Relaxed structures from a DFT study of these cases:
- solid Ru(C5Me5)(C6H9O) (C6H9O has SMILES C=C(C)C=C(C)[O-]); molecular crystal, 4 formula units per primitive cell
- gaseous Ru(C5Me5)(C6H9O) (C6H9O has SMILES C=C(C)C=C(C)[O-]); 4 formula units per primitive cell

They can include metastable forms, forms that only their symmetry keeps from distorting, and reference structures, such as a clean host or a free molecule. Many lattices were held, and may come from another functional.

The crystal (RuC16H24O), relaxed in rev-vdW-DF2 with the lattice free:
{"group": "P2_12_12_1", "cell": {"a": 10.42, "b": 11.058, "c": 12.592}, "sites": [["C", "4a", 0.0037, 0.2024, 0.332], ["C", "4a", 0.0466, 0.7027, 0.7771], ["C", "4a", 0.061, 0.7777, 0.2446], ["C", "4a", 0.1082, 0.2425, 0.3974], ["C", "4a", 0.1112, 0.413, 0.996], ["C", "4a", 0.1128, 0.1261, 0.0181], ["C", "4a", 0.1493, 0.3659, 0.3967], ["C", "4a", 0.1539, 0.7103, 0.6984], ["C", "4a", 0.1573, 0.7241, 0.3199], ["C", "4a", 0.1639, 0.4807, 0.6492], ["C", "4a", 0.1836, 0.1488, 0.458], ["C", "4a", 0.1842, 0.9454, 0.6975], ["C", "4a", 0.1937, 0.2128, 0.0801], ["C", "4a", 0.1952, 0.3419, 0.0694], ["C", "4a", 0.2092, 0.6088, 0.6418], ["C", "4a", 0.2152, 0.8198, 0.6617], ["H", "4a", 0.0116, 0.6047, 0.1749], ["H", "4a", 0.0186, 0.3671, 0.9831], ["H", "4a", 0.0203, 0.1664, 0.9945], ["H", "4a", 0.0448, 0.7814, 0.8305], ["H", "4a", 0.0472, 0.1985, 0.7638], ["H", "4a", 0.0549, 0.6209, 0.8264], ["H", "4a", 0.0803, 0.44, 0.3968], ["H", "4a", 0.0839, 0.4632, 0.5935], ["H", "4a", 0.0909, 0.5036, 0.0281], ["H", "4a", 0.093, 0.0437, 0.0644], ["H", "4a", 0.1113, 0.9864, 0.645], ["H", "4a", 0.1296, 0.4599, 0.7299], ["H", "4a", 0.1447, 0.9455, 0.7786], ["H", "4a", 0.1457, 0.7634, 0.3996], ["H", "4a", 0.1489, 0.625, 0.3243], ["H", "4a", 0.1496, 0.1454, 0.5411], ["H", "4a", 0.1572, 0.4249, 0.9176], ["H", "4a", 0.1625, 0.0982, 0.9444], ["H", "4a", 0.1731, 0.0578, 0.4234], ["H", "4a", 0.2136, 0.8274, 0.9613], ["H", "4a", 0.2301, 0.9963, 0.1972], ["H", "4a", 0.2403, 0.3838, 0.4369], ["H", "4a", 0.2408, 0.4159, 0.63], ["H", "4a", 0.2448, 0.2537, 0.7924], ["O", "4a", 0.0381, 0.8949, 0.2475], ["Ru", "4a", 0.1446, 0.3011, 0.2344]]}

A free molecule (16 C, 24 H, 1 O and 1 Ru atoms), relaxed in rev-vdW-DF2:
42
pbc="F F F"
H 2.867 2.589 -2.395
H 1.132 2.316 -2.664
H 1.688 3.228 -1.218
H 3.291 0.012 2.952
H 1.767 0.934 2.9
H 1.743 -0.849 3.048
H -2.196 -3.473 -0.478
H -0.722 -3.326 -1.464
H -0.594 -3.549 0.291
H -2.479 -1.028 -3.125
H -1.038 -0.014 -3.389
H -0.85 -1.746 -3.066
H -2.14 -1.845 2.622
H -0.486 -2.417 2.311
H -0.749 -0.839 3.084
H -1.285 2.862 -0.906
H -1.35 2 -2.457
H -2.827 2.203 -1.494
H -2.504 1.771 2.023
H -0.889 1.37 2.649
H -1.066 2.582 1.362
H 2.676 -1.659 -0.467
H 2.004 -2.274 1.146
H 2.203 2.011 0.8
O 1.942 -0.046 -1.817
C 1.908 2.385 -1.888
C 2.254 0.002 2.574
C -1.174 -3.052 -0.5
C -1.436 -0.855 -2.804
C -1.129 -1.524 2.313
C -1.741 2.009 -1.429
C -1.448 1.62 1.735
C 2.159 -1.431 0.465
C 2.236 1.051 0.275
C 2.013 1.077 -1.148
C 2.256 -0.144 1.071
C -1.198 -1.569 -0.307
C -1.375 -0.578 -1.336
C -1.165 -0.872 0.966
C -1.468 0.719 -0.724
C -1.321 0.543 0.703
Ru 0.49 -0.195 -0.214

A free molecule (16 C, 24 H, 1 O and 1 Ru atoms), relaxed in rev-vdW-DF2:
42
pbc="F F F"
H 3.118 -2.842 -1.684
H 1.441 -3.186 -1.213
H 1.781 -2.141 -2.636
H 1.354 2.515 -2.063
H 1.328 3.323 -0.466
H 2.866 3.098 -1.32
H -2.054 0.494 3.56
H -0.466 -0.304 3.665
H -0.563 1.424 3.28
H -2.034 -2.823 2.195
H -0.617 -3.274 1.214
H -0.394 -2.356 2.713
H -2.422 2.842 0.988
H -0.729 2.936 1.522
H -1.126 3.086 -0.204
H -1.204 -1.957 -2.304
H -1.063 -3.12 -0.968
H -2.652 -2.454 -1.399
H -2.777 1.005 -2.187
H -1.248 1.91 -2.122
H -1.282 0.276 -2.817
H 2.74 0.518 1.54
H 1.865 2.151 1.55
H 2.052 0.233 -2.298
O 2.169 -1.42 0.6
C 2.105 -2.411 -1.62
C 1.89 2.628 -1.107
C -1.044 0.45 3.112
C -1.047 -2.478 1.838
C -1.387 2.559 0.725
C -1.579 -2.207 -1.3
C -1.69 0.909 -2.015
C 2.099 1.224 1.014
C 2.167 0.12 -1.216
C 2.134 -1.223 -0.694
C 2.096 1.305 -0.41
C -1.116 0.123 1.654
C -1.179 -1.196 1.078
C -1.263 1.076 0.568
C -1.376 -1.079 -0.339
C -1.41 0.329 -0.663
Ru 0.519 -0.063 0.232
